Relaxed crystal structures

Pb2InGaTe5 (I4/mmm), relaxed in r2SCAN+rVV10:
{"group": "I4/mmm", "cell": {"a": 9.353, "c": 14.998}, "sites": [["Pb", "8h", 0.2196, 0.2196, 0], ["In", "4e", 0, 0, 0.2995], ["Ga", "4d", 0, 0.5, 0.25], ["Te", "4e", 0, 0, 0.1168], ["Te", "16n", 0, 0.2956, 0.3683]]}

Pb2InGaTe5 (P3m1), relaxed in r2SCAN+rVV10:
{"group": "P3m1", "cell": {"a": 4.408, "c": 18.731}, "sites": [["Te", "1a", 0, 0, 0], ["Pb", "1b", "1/3", "2/3", 0.1061], ["Te", "1c", "2/3", "1/3", 0.2049], ["In", "1c", "2/3", "1/3", 0.3497], ["Te", "1b", "1/3", "2/3", 0.4193], ["Pb", "1c", "2/3", "1/3", 0.8941], ["Te", "1b", "1/3", "2/3", 0.7951], ["Ga", "1b", "1/3", "2/3", 0.6592], ["Te", "1c", "2/3", "1/3", 0.6004]]}

Pb2InGaTe5 (Cmc21), relaxed in r2SCAN+rVV10:
{"group": "Cmc2_1", "cell": {"a": 4.412, "b": 15.039, "c": 19.284}, "sites": [["Te", "4a", 0, 0.317, 0], ["Te", "4a", 0, 0.5806, 0.1083], ["Te", "4a", 0, 0.8667, 0.2022], ["Te", "4a", 0, 0.1183, 0.3069], ["Te", "4a", 0, 0.4031, 0.3815], ["In", "4a", 0, 0.7681, 0.0818], ["Ga", "4a", 0, 0.038, 0.187], ["Pb", "4a", 0, 0.7601, 0.3451], ["Pb", "4a", 0, 0.008, 0.4453]]}

InGaTe3 (Cm), relaxed in r2SCAN+rVV10:
{"group": "Cm", "cell": {"a": 14.257, "b": 4.254, "c": 6.15, "beta": 115.79}, "sites": [["Te", "2a", 0, 0, 0], ["Te", "2a", 0.3052, 0, 0.3428], ["Te", "2a", 0.6647, 0, 0.7382], ["In", "2a", 0.4944, 0, 0.2984], ["Ga", "2a", 0.8161, 0, 0.6219]]}

Pb2InGaTe5 (Cm), relaxed in r2SCAN+rVV10:
{"group": "Cm", "cell": {"a": 15.734, "b": 4.439, "c": 11.232, "beta": 123.56}, "sites": [["Te", "2a", 0, 0, 0], ["Te", "2a", 0.8045, 0, 0.1879], ["Te", "2a", 0.5728, 0, 0.3811], ["Te", "2a", 0.3496, 0, 0.5868], ["Te", "2a", 0.1356, 0, 0.7246], ["Ga", "2a", -0.0148, 0, 0.2143], ["In", "2a", 0.3931, 0, 0.3838], ["Pb", "2a", 0.779, 0, 0.7257], ["Pb", "2a", 0.5711, 0, 0.8567]]}

Pb2InGaTe5 (Cm), relaxed in r2SCAN+rVV10:
{"group": "Cm", "cell": {"a": 14.879, "b": 4.446, "c": 75.205, "beta": 89.42}, "sites": [["Te", "2a", 0, 0, 0], ["Te", "2a", 0.2734, 0, 0.025], ["Te", "2a", 0.5624, 0, 0.0495], ["Ga", "2a", 0.0894, 0, 0.0283], ["In", "2a", 0.752, 0, 0.0476], ["Te", "2a", 0.875, 0, 0.0753], ["Te", "2a", 0.1253, 0, 0.0963], ["Te", "2a", 0.4161, 0, 0.1267], ["In", "2a", 0.3162, 0, 0.0964], ["Ga", "2a", 0.5806, 0, 0.1161], ["Te", "2a", 0.6932, 0, 0.1431], ["Te", "2a", 0.9501, 0, 0.1688], ["Te", "2a", 0.2368, 0, 0.1962], ["In", "2a", 0.1411, 0, 0.1652], ["Ga", "2a", 0.4055, 0, 0.1882], ["Te", "2a", 0.5143, 0, 0.2157], ["Te", "2a", 0.7682, 0, 0.2398], ["Te", "2a", 0.0561, 0, 0.2682], ["In", "2a", 0.9594, 0, 0.2372], ["Ga", "2a", 0.2235, 0, 0.2593], ["Te", "2a", 0.3336, 0, 0.2867], ["Te", "2a", 0.5882, 0, 0.3112], ["Te", "2a", 0.8758, 0, 0.3393], ["In", "2a", 0.7794, 0, 0.3083], ["Ga", "2a", 0.0435, 0, 0.3307], ["Te", "2a", 0.1534, 0, 0.3581], ["Te", "2a", 0.4079, 0, 0.3826], ["Te", "2a", 0.6953, 0, 0.4107], ["In", "2a", 0.599, 0, 0.3797], ["Ga", "2a", 0.8632, 0, 0.4021], ["Te", "2a", 0.9727, 0, 0.4295], ["Te", "2a", 0.2268, 0, 0.4536], ["Te", "2a", 0.515, 0, 0.4821], ["In", "2a", 0.4181, 0, 0.4512], ["Ga", "2a", 0.6823, 0, 0.4731], ["Te", "2a", 0.7932, 0, 0.5003], ["Te", "2a", 1.0479, 0, 0.5256], ["Te", "2a", 0.3388, 0, 0.552], ["In", "2a", 0.2371, 0, 0.5217], ["Ga", "2a", 0.5117, 0, 0.5459], ["Te", "2a", 0.5918, 0, 0.576], ["Te", "2a", 0.866, 0, 0.602], ["Te", "2a", 0.1411, 0, 0.6284], ["Te", "2a", 0.4183, 0, 0.6553], ["Te", "2a", 0.6943, 0, 0.6819], ["Te", "2a", 0.9706, 0, 0.7083], ["Te", "2a", 0.2468, 0, 0.735], ["Te", "2a", 0.5229, 0, 0.7615], ["Te", "2a", 0.7993, 0, 0.7879], ["Te", "2a", 0.075, 0, 0.8147], ["Te", "2a", 0.3512, 0, 0.8412], ["Te", "2a", 0.6282, 0, 0.8674], ["Te", "2a", 0.9027, 0, 0.8945], ["Te", "2a", 0.179, 0, 0.9209], ["Te", "2a", 0.4584, 0, 0.9465], ["Te", "2a", 0.729, 0, 0.9749], ["Pb", "2a", 0.2265, 0, 0.5887], ["Pb", "2a", 0.4971, 0, 0.6145], ["Pb", "2a", 0.7805, 0, 0.6398], ["Pb", "2a", 0.0555, 0, 0.6676], ["Pb", "2a", 0.3308, 0, 0.6941], ["Pb", "2a", 0.6086, 0, 0.7204], ["Pb", "2a", 0.8847, 0, 0.7472], ["Pb", "2a", 0.1603, 0, 0.774], ["Pb", "2a", 0.4373, 0, 0.8004], ["Pb", "2a", 0.7133, 0, 0.8268], ["Pb", "2a", 0.9883, 0, 0.854], ["Pb", "2a", 0.2664, 0, 0.8803], ["Pb", "2a", 0.5422, 0, 0.906], ["Pb", "2a", 0.8141, 0, 0.9348], ["Pb", "2a", 0.0984, 0, 0.9603], ["Pb", "2a", 0.3713, 0, 0.9836]]}

Pb2InGaTe5 (Pna21), relaxed in r2SCAN+rVV10:
{"group": "Pna2_1", "cell": {"a": 14.188, "b": 6.929, "c": 12.802}, "sites": [["Te", "4a", 0.3225, 0.4802, 0.907], ["Te", "4a", 0.2479, 0.9504, 0.0891], ["Te", "4a", 0.3105, 0.904, 0.7236], ["Te", "4a", 0.543, 0.9958, 0.9358], ["Te", "4a", 0.4744, 0.5589, 0.184], ["In", "4a", 0.3485, 0.082, 0.9161], ["Ga", "4a", 0.3046, 0.5934, 0.1015], ["Pb", "4a", 0.5424, 0.5452, 0.9515], ["Pb", "4a", 0.4777, 0.0101, 0.1828]]}

Pb2InGaTe5 (Pna21), relaxed in r2SCAN+rVV10:
{"group": "Pna2_1", "cell": {"a": 14.117, "b": 7.015, "c": 12.643}, "sites": [["Te", "4a", 0.2844, 0.4599, 0.898], ["Te", "4a", 0.2171, 0.9818, 0.0802], ["Te", "4a", 0.3434, 0.9107, 0.756], ["Te", "4a", 0.5073, 1.0939, 0.9956], ["Te", "4a", 0.4488, 0.5933, 0.1978], ["Ga", "4a", 0.33, 0.107, 0.9313], ["In", "4a", 0.2662, 0.5981, 0.1044], ["Pb", "4a", 0.5158, 0.5298, 0.9652], ["Pb", "4a", 0.4413, 0.0263, 0.2273]]}

Pb2InGaTe5 (P21/c), relaxed in r2SCAN+rVV10:
{"group": "P2_1/n", "cell": {"a": 12.885, "b": 14.164, "c": 7.072, "beta": 92.46}, "sites": [["Te", "4e", 0.6128, 0.295, 0.3281], ["Te", "4e", 0.7946, 0.2445, 0.8329], ["Te", "4e", 0.4674, 0.257, 0.7802], ["Te", "4e", 0.6349, 0.5086, 0.8972], ["Te", "4e", 0.8495, 0.5264, 0.4081], ["Ga", "4e", 0.6307, 0.3278, 0.9702], ["In", "4e", 0.8133, 0.3353, 0.4807], ["Pb", "4e", 0.6072, 0.5295, 0.3241], ["Pb", "4e", 0.8554, 0.592, 0.8209]]}

Pb2InGaTe5 (Pbca), relaxed in r2SCAN+rVV10:
{"group": "Pbca", "cell": {"a": 14.15, "b": 12.727, "c": 14.076}, "sites": [["Te", "8c", 0.0844, 0.8866, 0.1144], ["Te", "8c", 0.9993, 0.2517, 0.1266], ["Te", "8c", 0.0659, 0.0694, 0.4016], ["Te", "8c", 0.2911, 0.104, 0.1792], ["Te", "8c", 0.2217, 0.1476, 0.911], ["In", "8c", 0.0941, 0.081, 0.206], ["Ga", "8c", 0.0569, 0.2307, 0.9466], ["Pb", "8c", 0.2101, 0.3458, 0.192], ["Pb", "8c", 0.2949, 0.3881, 0.8996]]}
